Relaxed structures from a DFT study of an N vacancy near the interface of Si3N4 on Si(111)

They can include metastable forms and reference structures, such as a clean host or a free molecule. Learned potentials proposed many of the starting structures, and made any amorphous part.

A periodic cell (H50N165Si344, charge +2, net moment 1 μB), relaxed in HSE06:
559
Lattice="11.5491 13.3358 0 -11.5491 13.3358 0 -0.9832 0.6514 26.3475" pbc="T T T"
Si -4.088 19.828 0.423
Si 1.645 3.415 0.499
Si -4.066 6.568 0.472
Si -0.356 6.73 0.48
Si 3.638 6.96 0.547
Si 1.614 16.574 0.539
Si -0.365 20.008 0.478
Si 1.81 10.244 0.625
Si -0.447 13.676 0.589
Si 3.633 20.312 0.634
Si -5.867 10.212 0.723
Si 5.731 10.191 0.709
Si -8.065 13.53 0.749
Si -6.255 16.95 0.673
Si 1.761 23.541 0.654
Si -0.306 0.352 0.76
Si 5.285 17.074 0.841
Si -2.216 10.255 0.92
Si 3.729 13.512 0.881
Si -2.16 16.703 0.878
Si -2.208 23.578 0.932
Si -2.159 3.446 1.025
Si -4.075 13.49 1.079
Si 1.68 5.715 1.186
Si 7.58 13.576 1.217
Si 1.686 18.962 1.154
Si -0.204 9.045 1.263
Si 1.6 12.515 1.291
Si -0.216 22.33 1.282
Si 7.51 8.836 1.381
Si -4.057 8.886 1.404
Si 3.7 9.139 1.442
Si -7.882 9.149 1.496
Si -9.967 12.416 1.501
Si -6.093 12.414 1.546
Si -4.247 15.807 1.545
Si -6.084 19.113 1.499
Si -2.178 5.722 1.611
Si 5.625 12.36 1.633
Si -8.036 15.728 1.551
Si 3.547 15.723 1.629
Si -2.195 18.971 1.552
Si 5.503 19.221 1.608
Si -0.189 2.451 1.736
Si -0.242 15.696 1.698
Si 7.326 15.878 1.688
Si -2.124 12.435 1.785
Si 9.494 12.423 1.842
Si 1.695 5.715 3.666
Si -0.201 9.044 3.711
Si 1.656 12.438 3.735
Si 1.693 19.017 3.654
Si -0.208 22.356 3.728
Si -4.088 9.001 3.805
Si 7.471 8.981 3.789
Si -7.911 9.082 3.846
Si 3.656 9.077 3.804
Si -2.169 5.745 3.947
Si -9.907 12.413 3.873
Si -6.061 12.425 3.885
Si -7.973 15.739 3.899
Si -4.133 15.767 3.896
Si -2.18 19.038 3.898
Si -6.017 19.099 3.867
Si -0.219 2.408 4.042
Si 5.545 12.403 3.953
Si -0.239 15.716 4.007
Si 3.584 15.745 3.964
Si 7.409 15.784 4.014
Si 5.538 19.121 3.955
Si -2.127 12.407 4.061
Si 9.455 12.398 4.118
Si 1.713 7.93 4.53
Si 1.707 21.237 4.535
Si 3.589 4.635 4.62
Si -2.127 7.983 4.625
Si 7.467 11.236 4.64
Si -7.969 11.297 4.63
Si -4.121 11.267 4.6
Si -0.185 11.256 4.63
Si 3.574 11.303 4.578
Si -0.215 17.963 4.633
Si -2.131 21.275 4.607
Si -4.097 4.663 4.749
Si -0.205 4.656 4.659
Si -6.011 7.996 4.708
Si 5.54 7.967 4.666
Si -9.855 14.611 4.747
Si -6.038 14.645 4.686
Si -2.209 14.649 4.74
Si 1.681 14.593 4.72
Si 5.511 14.63 4.739
Si -4.115 17.966 4.689
Si 3.588 17.978 4.657
Si -0.189 24.549 4.704
Si 9.365 14.655 4.767
Si 1.706 7.926 6.926
Si 3.592 11.294 6.932
Si 1.699 21.245 6.932
Si -0.243 4.628 7.022
Si -2.159 7.963 6.987
Si 5.525 7.966 7.021
Si -7.954 11.292 6.968
Si -4.136 11.292 6.971
Si -0.217 11.295 6.983
Si 7.434 11.275 7.002
Si -6.027 14.642 7.042
Si -0.248 17.947 7.004
Si 3.596 17.95 7.039
Si -7.95 17.951 7.011
Si -4.1 17.96 7.037
Si -2.16 21.273 6.975
Si -0.22 24.61 7.039
Si -4.091 4.637 7.085
Si -6.028 7.978 7.054
Si -9.86 14.622 7.091
Si -2.209 14.63 7.086
Si 1.683 14.613 7.071
Si 5.525 14.633 7.083
Si 9.352 14.631 7.112
Si -2.182 10.202 7.69
Si 1.696 10.162 7.702
Si -2.178 23.504 7.72
Si 1.701 23.481 7.722
Si 1.666 3.526 7.845
Si -0.224 6.846 7.755
Si 3.615 6.822 7.797
Si -4.1 6.865 7.803
Si -6.045 10.207 7.81
Si 5.499 10.197 7.788
Si -11.796 13.521 7.845
Si -7.927 13.488 7.797
Si -0.257 13.526 7.827
Si 3.613 13.482 7.796
Si 1.66 16.85 7.841
Si -4.103 20.182 7.783
Si -0.227 20.16 7.755
Si 3.611 20.157 7.814
Si -2.173 3.513 7.873
Si -4.14 13.502 7.856
Si 7.422 13.494 7.875
Si -2.183 16.844 7.852
Si -6.009 16.863 7.853
Si 5.543 16.861 7.871
Si -2.198 10.194 10.015
Si 1.687 10.191 10.028
Si -2.193 23.512 10.039
Si 1.689 23.513 10.043
Si -4.132 6.841 10.148
Si -0.232 6.827 10.1
Si -7.919 13.473 10.13
Si 3.627 13.475 10.132
Si -0.233 20.149 10.105
Si -4.129 20.168 10.135
Si -2.2 3.484 10.246
Si 1.645 3.528 10.221
Si 3.632 6.793 10.17
Si -6.057 10.199 10.168
Si 5.491 10.196 10.155
Si -4.158 13.491 10.249
Si -11.8 13.555 10.214
Si -0.258 13.561 10.2
Si -2.207 16.819 10.23
Si -5.983 16.861 10.242
Si 1.642 16.856 10.221
Si 3.623 20.123 10.181
Si 7.404 13.487 10.266
Si 5.57 16.854 10.254
Si -0.255 9.088 10.694
Si -0.25 22.407 10.712
Si -7.99 9.028 10.838
Si 3.555 9.034 10.828
Si -4.102 9.079 10.829
Si -7.939 15.706 10.821
Si 3.611 15.708 10.835
Si -4.106 22.406 10.829
Si -2.191 5.745 10.868
Si -9.853 12.396 10.874
Si -2.181 12.38 10.864
Si 1.688 12.405 10.866
Si 9.378 12.368 10.877
Si -2.192 19.074 10.871
Si 1.684 5.764 10.999
Si 1.681 19.087 11.013
Si -0.276 2.447 11.117
Si -6.08 12.37 11.114
Si 5.471 12.37 11.106
Si -4.108 15.691 11.147
Si -0.284 15.785 11.112
Si -5.99 19.072 11.116
Si 5.551 19.065 11.111
Si 7.449 15.69 11.163
Si -0.302 9.085 12.98
Si -0.294 22.405 12.997
Si -4.172 9.086 13.146
Si 3.459 9.056 13.143
Si -7.958 15.705 13.115
Si 3.595 15.709 13.136
Si -4.158 22.421 13.148
Si 3.457 22.372 13.147
Si -2.202 5.803 13.187
Si -2.197 12.347 13.183
Si 9.369 12.341 13.197
Si -9.892 12.448 13.211
Si 1.649 12.466 13.202
Si -2.194 19.126 13.194
Si 1.768 5.809 13.385
Si 1.758 19.124 13.405
Si 5.388 12.33 13.544
Si -0.31 2.566 13.551
Si -6.17 12.321 13.55
Si -4.101 15.642 13.62
Si 7.462 15.646 13.639
Si -0.316 15.898 13.554
Si -5.935 19.083 13.575
Si 5.589 19.07 13.557
Si -2.205 8.047 13.856
Si -0.227 11.261 13.855
Si -2.197 21.365 13.868
Si -0.215 24.579 13.877
Si -6.131 8.086 13.992
Si 1.507 8.066 14.047
Si 5.427 8.116 13.998
Si -4.119 11.25 14.008
Si 7.437 11.253 14.009
Si -9.892 14.705 14.015
Si 1.66 14.716 14.021
Si -7.897 17.835 14.068
Si 3.636 17.828 14.117
Si 1.51 21.381 14.065
Si -0.259 5.031 14.193
Si -8.182 11.109 14.173
Si 3.37 11.141 14.153
Si -0.265 18.347 14.221
Si -3.92 4.657 14.344
Si -2.048 14.401 14.273
Si 9.519 14.393 14.292
Si -6.247 14.562 14.315
Si 5.309 14.564 14.33
Si -3.888 17.96 14.356
H -3.918 11.054 15.475
H 7.618 11.067 15.482
N -1.896 8.216 15.575
N -6.194 8.677 15.617
N 5.389 8.791 15.604
N 0.095 11.224 15.602
N -1.886 21.51 15.59
N 0.113 24.527 15.62
N -9.609 14.803 15.724
N 1.95 14.81 15.732
N -8.003 17.236 15.67
N 3.517 17.237 15.733
N -0.556 5.865 15.809
N 1.009 8.436 15.773
N -8.587 10.423 15.806
N 2.962 10.483 15.807
H -4.4 15.369 15.808
H 7.13 15.481 15.795
N 1.012 21.731 15.787
H -2.204 9.108 15.947
N -1.751 13.613 15.858
N 9.816 13.566 15.858
N -0.544 19.15 15.854
N -3.469 4.803 16.048
N -6.783 14.597 16.04
N -3.368 18 16.048
H -2.161 22.417 15.955
N 4.773 14.594 16.071
H -5.435 8.351 16.208
H 6.18 8.516 16.18
Si -0.451 7.611 16.283
Si 1.288 10.113 16.267
Si -8.223 15.602 16.281
Si 3.332 15.594 16.319
Si -0.438 20.901 16.302
Si 1.293 23.406 16.306
H -10.031 14.135 16.371
H 1.54 14.114 16.354
H -0.306 3.162 16.646
Si -1.836 4.998 16.636
Si -7.292 9.532 16.619
Si 4.266 9.608 16.601
Si -0.655 12.404 16.613
Si -0.618 25.703 16.646
Si -1.78 18.268 16.721
N -4.339 15.46 16.822
N 7.178 15.574 16.808
H -0.21 16.438 16.809
N -1.27 3.381 16.863
N -4.555 12.967 17.249
Si -2.848 13.407 17.192
Si 8.751 13.359 17.206
N -1.112 16.729 17.156
N 7.02 13.023 17.302
Si -4.385 17.163 17.259
Si 7.11 17.265 17.274
Si -7.485 17.719 17.259
Si 4.014 17.722 17.325
Si -5.652 14.444 17.354
Si 5.946 14.502 17.35
H 3.239 7.639 17.452
H -3.401 7.824 17.508
N -5.865 17.83 17.491
H 3.174 20.928 17.526
H -3.377 21.205 17.528
H 2.075 5.495 17.569
H -8.107 12.367 17.562
N 5.623 17.896 17.566
N -6.385 10.524 17.678
N 5.143 10.658 17.668
N -1.916 11.926 17.658
N -10.936 13.015 17.719
N 0.638 13.065 17.653
N -1.914 25.225 17.664
N 3.662 8.511 17.761
H 1.97 18.671 17.781
N 3.623 21.799 17.789
N -8.325 16.244 17.857
N 3.234 16.186 17.928
N 2.992 5.565 17.996
N -0.739 8.166 18.018
N 0.984 10.395 17.985
Si -4.991 11.465 18.012
N -0.719 21.433 18.034
N 0.954 23.682 18.011
Si 6.582 11.542 18.071
N 2.909 18.816 18.132
N -1.96 5.804 18.158
H -11.29 13.835 18.205
H 0.299 13.885 18.151
N -2.017 19.112 18.204
Si -1.894 2.704 18.295
Si -2.298 7.426 18.372
N 9.377 14.362 18.449
Si -2.29 20.745 18.385
N -3.736 10.328 18.485
N 7.791 10.364 18.528
N -8.391 12.114 18.501
N -2.199 14.332 18.503
Si -1.852 15.991 18.485
N -3.362 3.602 18.647
H 3.573 13.026 18.575
Si -10.052 11.878 18.696
Si 1.371 11.918 18.686
N -3.356 16.881 18.681
H -1.338 5.429 18.864
Si 0.042 9.338 19.014
N 3.146 12.217 19.036
N -6.524 14.727 18.961
N 5.115 14.754 19
H -1.5 18.719 18.981
Si 0.068 22.612 19.027
Si -2.359 11.193 19.108
Si -2.326 24.516 19.13
H 0.211 3.408 19.154
Si -7.154 11.125 19.176
Si 4.498 11.068 19.205
Si 4.436 8.313 19.26
Si -7.147 8.363 19.297
N -5.427 21.393 19.321
N -0.594 2.875 19.445
N -5.453 8.096 19.369
N -5.72 12.031 19.449
H -4.388 14.31 19.436
Si -7.845 15.899 19.415
N 5.831 12.082 19.549
H 7.325 14.363 19.536
Si 3.792 15.896 19.474
Si -4.241 9.243 19.65
Si -4.224 22.543 19.644
Si 3.03 5.589 19.711
H -0.037 16.826 19.731
N -0.659 16.033 19.84
Si 3.096 18.884 19.836
Si -3.065 13.903 19.904
H -9.82 14.787 19.921
N -3.092 7.784 19.968
N -1.242 10.149 19.991
Si 8.7 13.973 19.96
N -3.093 21.087 19.982
N -1.241 23.422 19.982
Si -6.141 13.523 20.109
H 1.638 15.188 20.097
Si -3.721 4.188 20.171
N 3.672 7.123 20.154
N 4.162 9.742 20.227
Si 5.632 13.651 20.195
Si -3.845 17.482 20.162
N 3.688 20.451 20.17
N -4.91 5.418 20.3
N 1.158 9.049 20.313
N -7.471 9.789 20.263
N -3.058 12.259 20.295
N 8.578 12.29 20.319
N -7.566 17.51 20.254
N 4.092 17.47 20.343
N -4.992 18.736 20.275
N -10.137 11.889 20.427
N 1.152 12.04 20.392
N 1.145 22.253 20.36
N 1.48 6.147 20.489
Si -4.719 7.023 20.469
N -9.144 15.322 20.456
Si -4.733 20.324 20.458
N 2.521 15.249 20.608
Si 2.162 7.728 20.803
H -2.484 7.901 20.783
N 1.604 19.339 20.759
H -2.5 21.208 20.81
Si 2.835 12.429 20.899
Si 2.195 20.98 20.891
Si -1.146 3.155 21.016
N -2.241 4.514 20.956
N -2.357 17.742 20.994
N -4.925 16.536 21.13
N -4.378 9.915 21.191
N 7.144 9.873 21.179
N -7.315 12.8 21.186
N -2.71 14.939 21.21
N 9.188 15.135 21.162
N 6.802 16.569 21.215
Si -6.125 17.75 21.197
Si 5.567 17.754 21.238
Si 1.253 10.552 21.324
N 4.283 13.216 21.343
Si -1.612 16.195 21.255
Si 1.315 23.746 21.367
N -5.23 13.966 21.505
Si -8.911 12.462 21.601
N 6.608 13.999 21.585
Si -3.853 11.504 21.703
Si 7.729 11.459 21.683
N 0.375 3.924 21.793
Si -1.364 10.098 21.784
Si -1.35 23.33 21.761
Si 0.681 5.597 21.889
Si -4.244 15.239 21.945
Si -7.805 9.659 22.027
Si 3.735 9.682 21.963
N 2.768 11.084 21.981
Si 7.645 15.316 21.966
N -5.001 7.374 22.139
N -5.048 20.645 22.13
Si -9.548 15.326 22.166
Si 2.134 15.822 22.233
Si 0.964 18.788 22.236
N 2.657 8.361 22.348
N -8.883 10.904 22.346
N 0.955 17.104 22.253
N 2.727 21.607 22.4
Si -2.082 5.065 22.532
N -0.809 6.229 22.521
Si -4.97 8.994 22.534
N 0.131 10.442 22.529
Si -6.214 13.04 22.508
Si -2.038 18.312 22.525
Si -5.022 22.27 22.515
N 0.106 23.711 22.514
N -2.459 11.162 22.585
Si 5.511 13.139 22.554
N -2.464 24.359 22.57
N -9.23 13.684 22.694
N -0.661 19.314 22.687
N -1.905 21.887 22.725
N -1.942 8.704 22.767
N 6.502 11.837 22.923
N -6.343 18.264 22.877
N 5.339 18.357 22.896
N 5.016 9.564 23.032
N -5.07 11.886 22.961
H 2.652 5.547 23.068
N -6.491 9.564 23.055
N -1.521 16.6 23.117
N 1.728 5.935 23.24
N -10.999 15.273 23.192
N -8.293 16.025 23.223
N 3.519 16.155 23.242
N -3.424 5.575 23.347
N 1.025 14.886 23.278
N -3.397 18.852 23.293
N -1.566 3.664 23.424
Si -4.997 6.192 23.414
Si -5.054 19.388 23.369
Si 0.126 3.557 23.504
N 1.969 19.276 23.539
N -4.015 15.303 23.616
Si 0.152 16.381 23.602
Si -1.058 7.489 23.66
N 7.843 15.366 23.669
Si -0.976 20.726 23.676
Si 1.973 7.586 23.763
Si -2.656 9.934 23.795
Si -2.665 23.107 23.752
N -6.74 13.816 23.944
Si 2.094 20.958 23.867
Si 5.933 10.633 24.039
N 5.176 13.9 23.997
Si -8.364 14.389 23.979
Si -7.222 17.16 24.005
Si 4.473 17.42 24.018
N -4.308 22.81 24.034
N 0.426 8.225 24.141
N -4.278 9.548 24.064
Si -5.621 10.664 24.07
Si 0.175 9.952 24.185
N 0.479 21.528 24.155
Si 0.157 23.249 24.182
Si 3.975 14.999 24.442
H 1.788 18.721 24.371
Si -5.379 14.753 24.55
Si -2.625 15.912 24.511
Si -2.377 2.751 24.63
Si 6.519 14.854 24.574
H 3.909 8.042 24.935
N -1.385 10.195 24.905
H -9.626 11.266 24.932
Si -10.994 15.064 24.9
N -1.428 23.392 24.888
Si -3.152 5.746 25.037
H 2.085 11.126 24.953
Si 1.139 14.735 25.02
N 5.336 16.105 24.967
N -6.159 16.19 24.953
Si -3.156 19.072 24.986
N 2.979 7.698 25.144
N -4.782 19.784 25.108
N -1.825 20.215 25.145
H 3.912 21.677 25.109
N 0.649 3.508 25.168
N -4.766 6.516 25.169
N -1.827 6.905 25.154
N 1.16 10.833 25.233
H -6.646 12.223 25.217
H 4.938 12.241 25.199
N 0.667 16.491 25.244
H -1.43 11.126 25.301
N -1.815 14.734 25.34
H -5.459 16.828 25.327
H -8.088 18.995 25.288
N 3.059 21.153 25.265
N 1.065 24.182 25.262
H -1.514 24.312 25.299
N -1.209 1.516 25.374
N -6.526 11.223 25.376
N 5.081 11.246 25.362
N -9.447 14.307 25.363
N -7.676 18.073 25.37
H 3.731 19.137 25.377
N 2.787 14.424 25.458
N -2.951 17.4 25.461
N 4.018 18.164 25.468
N -2.976 4.087 25.626
H -3.672 13.733 25.582
H 7.866 13.476 25.711
H -3.404 11.266 25.832
H 8.168 11.293 25.843
N -4.663 13.876 25.767
N 7.209 14.215 25.933
H 5.501 16.437 25.924
